Relaxed point defects in LaF3 (P-3c1)

Each is one defect in a periodic cell, named by the atoms that it adds and removes. Nearby atoms may have rearranged, and its site needn't be the most stable one. Unless it was free, the lattice is the bulk crystal's, which may come from another functional.

One interstitial H atom (F54HLa18, charge +1), loosely relaxed in r2SCAN+rVV10:
73
Lattice="7.1516 0 -7.3207 -3.5758 6.1935 -7.3207 3.5758 6.1935 7.3207" pbc="T T T"
H 3.577 6.192 -14.627
F 3.576 6.191 -13.489
F 4.566 3.979 -10.325
F 1.165 6.44 -10.325
F 4.996 8.156 -10.324
La 5.942 2.203 -9.168
La 2.355 4.079 -9.158
La -1.062 6.14 -9.169
La 6.022 6.192 -9.159
La 2.354 8.306 -9.158
La 5.845 10.239 -9.165
F 3.577 6.192 -9.06
F 5.197 4.28 -7.882
F 1.112 5.746 -7.882
F 4.42 8.55 -7.88
F 5.428 1.929 -6.778
F -1.04 6.72 -6.778
F 6.34 9.928 -6.777
F 2.716 3.83 -6.746
F 6.053 6.627 -6.745
F 1.961 8.12 -6.744
F 7.132 4.111 -5.818
F -0.002 4.153 -5.818
F 3.599 10.311 -5.817
F 3.576 6.191 -5.571
La 4.769 4.067 -5.467
La 1.141 6.224 -5.466
La 4.82 8.285 -5.465
F 3.549 2.085 -4.811
F 7.146 8.221 -4.81
F 0.034 8.268 -4.808
F 6.232 1.981 -4.328
F 2.145 4.238 -4.257
F 5.984 5.928 -4.257
F -1.397 5.995 -4.329
F 2.6 8.41 -4.255
F 5.893 10.597 -4.328
F 1.257 1.784 -2.968
F 4.552 3.973 -3.039
F 8.553 6.387 -2.966
F 1.168 6.456 -3.038
F 5.009 8.148 -3.038
F 0.917 10.408 -2.966
F 7.116 4.117 -2.481
F 0.01 4.161 -2.482
F 3.602 10.299 -2.481
La 2.333 4.1 -1.826
La 6.009 6.162 -1.828
La 2.384 8.319 -1.826
F 3.576 6.194 -1.737
F 3.551 2.074 -1.479
F 7.154 8.23 -1.48
F 0.021 8.275 -1.478
F 0.813 2.455 -0.516
F 5.181 4.268 -0.549
F 8.19 5.668 -0.515
F 1.107 5.763 -0.549
F 4.439 8.547 -0.549
F 1.724 10.455 -0.516
F 2.73 3.835 0.59
F 6.04 6.638 0.589
F 1.959 8.104 0.59
F 3.577 6.193 1.772
La 1.305 2.148 1.878
La 4.795 4.077 1.869
La 1.136 6.193 1.866
La 8.214 6.246 1.876
La 4.798 8.307 1.865
La 1.21 10.18 1.875
F 2.152 4.227 3.033
F 5.991 5.942 3.031
F 2.586 8.408 3.032
F 3.575 6.193 6.197

One interstitial H atom (F54HLa18, charge -1), loosely relaxed in r2SCAN+rVV10:
73
Lattice="7.1516 0 -7.3207 -3.5758 6.1935 -7.3207 3.5758 6.1935 7.3207" pbc="T T T"
F 3.419 6.135 -11.956
F 4.48 3.934 -10.408
F 1.172 6.49 -10.384
F 5.05 8.12 -10.392
La 5.91 2.088 -9.182
La 2.336 4.1 -9.178
La 6.019 6.167 -9.196
La 2.383 8.28 -9.182
La 5.939 10.251 -9.176
La -1.22 6.213 -9.075
F 3.622 6.177 -9.029
F 5.165 4.184 -7.938
F 1.27 5.852 -7.927
F 4.51 8.492 -7.923
H -2.922 6.158 -6.865
F 5.963 6.478 -6.766
F -0.694 6.872 -6.812
F 5.769 1.841 -6.688
F 2.697 3.904 -6.739
F 2.087 8.138 -6.735
F 6.161 10.206 -6.7
F 7.211 4.066 -5.98
F -0.028 4.185 -6.017
F 3.523 10.305 -6.02
La 4.853 4.061 -5.516
La 1.178 6.236 -5.481
F 3.605 6.164 -5.475
La 4.771 8.288 -5.52
F 7.131 8.272 -5.107
F 3.594 2.051 -5.036
F -0.022 8.292 -4.886
F -1.148 5.918 -4.367
F 2.054 4.25 -4.276
F 6.031 5.851 -4.296
F 2.646 8.406 -4.27
F 6.199 2.395 -4.231
F 5.463 10.309 -4.243
F 1.531 1.928 -3.127
F 4.491 4.036 -3.089
F 1.148 6.503 -3.05
F 8.197 6.616 -3.106
F 5.039 8.058 -3.07
F 0.941 10.047 -3.06
F -0.01 4.11 -2.401
F 7.162 4.137 -2.323
F 3.547 10.353 -2.277
La 2.353 4.075 -1.848
F 3.558 6.195 -1.751
La 6.009 6.181 -1.836
La 2.357 8.308 -1.833
F 3.61 2.084 -1.513
F -0.017 8.227 -1.316
F 7.138 8.273 -1.33
F 0.958 2.264 -0.704
F 5.079 4.24 -0.61
F 1.102 5.808 -0.608
F 8.312 5.881 -0.648
F 4.504 8.501 -0.616
F 1.526 10.344 -0.637
F 2.658 3.884 0.57
F 6.002 6.542 0.584
F 2.097 8.09 0.577
La 1.141 1.885 1.759
La 4.734 4.075 1.837
La 8.277 6.137 1.838
La 1.137 6.167 1.809
F 3.588 6.213 1.766
La 4.782 8.34 1.799
La 1.15 10.351 1.784
F 2.647 8.47 3.044
F 2.143 4.357 3.088
F 6.011 5.818 3.085
F 3.532 6.177 5.146

One interstitial H atom (F54HLa18, atomic moments summing to 0.5 μB), loosely relaxed in r2SCAN+rVV10:
73
Lattice="7.1516 0 -7.3207 -3.5758 6.1935 -7.3207 3.5758 6.1935 7.3207" pbc="T T T"
F 3.585 6.19 -12.451
F 4.488 3.915 -10.388
F 1.171 6.54 -10.389
F 5.097 8.108 -10.388
La 5.917 2.095 -9.159
La 2.349 4.074 -9.151
La -1.114 6.205 -9.161
La 6.034 6.177 -9.157
La 2.375 8.312 -9.154
La 5.958 10.259 -9.162
F 3.587 6.187 -9.092
F 5.102 4.23 -7.921
F 1.132 5.851 -7.919
F 4.523 8.484 -7.918
H -3.557 6.196 -7.311
F 5.719 1.907 -6.694
F 2.666 3.936 -6.727
F -1.187 6.486 -6.695
F 5.994 6.519 -6.728
F 2.092 8.111 -6.729
F 6.231 10.181 -6.699
F 0.015 4.114 -6.027
F 7.164 4.137 -6.028
F 3.577 10.317 -6.028
La 4.808 4.082 -5.492
La 1.147 6.181 -5.487
F 3.586 6.19 -5.469
La 4.796 8.305 -5.489
F 3.604 2.051 -5.023
F -0.007 8.242 -5.019
F 7.157 8.274 -5.025
F 2.074 4.255 -4.267
F 6.013 5.849 -4.266
F 2.669 8.467 -4.268
F 6.247 2.362 -4.238
F -1.063 5.795 -4.238
F 5.576 10.41 -4.24
F 1.588 1.954 -3.089
F 4.5 3.938 -3.062
F 1.18 6.526 -3.061
F 8.249 6.575 -3.09
F 5.081 8.105 -3.062
F 0.918 10.038 -3.089
F 0.01 4.102 -2.316
F 7.177 4.14 -2.314
F 3.569 10.323 -2.32
La 2.371 4.081 -1.841
F 3.587 6.189 -1.801
La 6.02 6.197 -1.833
La 2.368 8.295 -1.84
F 3.598 2.063 -1.312
F 0.005 8.245 -1.31
F 7.152 8.262 -1.307
F 0.947 2.224 -0.635
F 5.097 4.248 -0.602
F 1.148 5.851 -0.6
F 8.346 5.892 -0.631
F 4.51 8.467 -0.599
F 1.472 10.457 -0.633
F 2.656 3.917 0.591
F 6.019 6.517 0.593
F 2.082 8.13 0.59
La 1.208 2.122 1.831
La 4.804 4.062 1.823
La 1.137 6.2 1.823
F 3.586 6.187 1.822
La 8.298 6.164 1.834
La 4.815 8.304 1.823
La 1.25 10.283 1.832
F 2.052 4.256 3.061
F 6.026 5.832 3.061
F 2.674 8.478 3.062
F 3.588 6.189 5.16
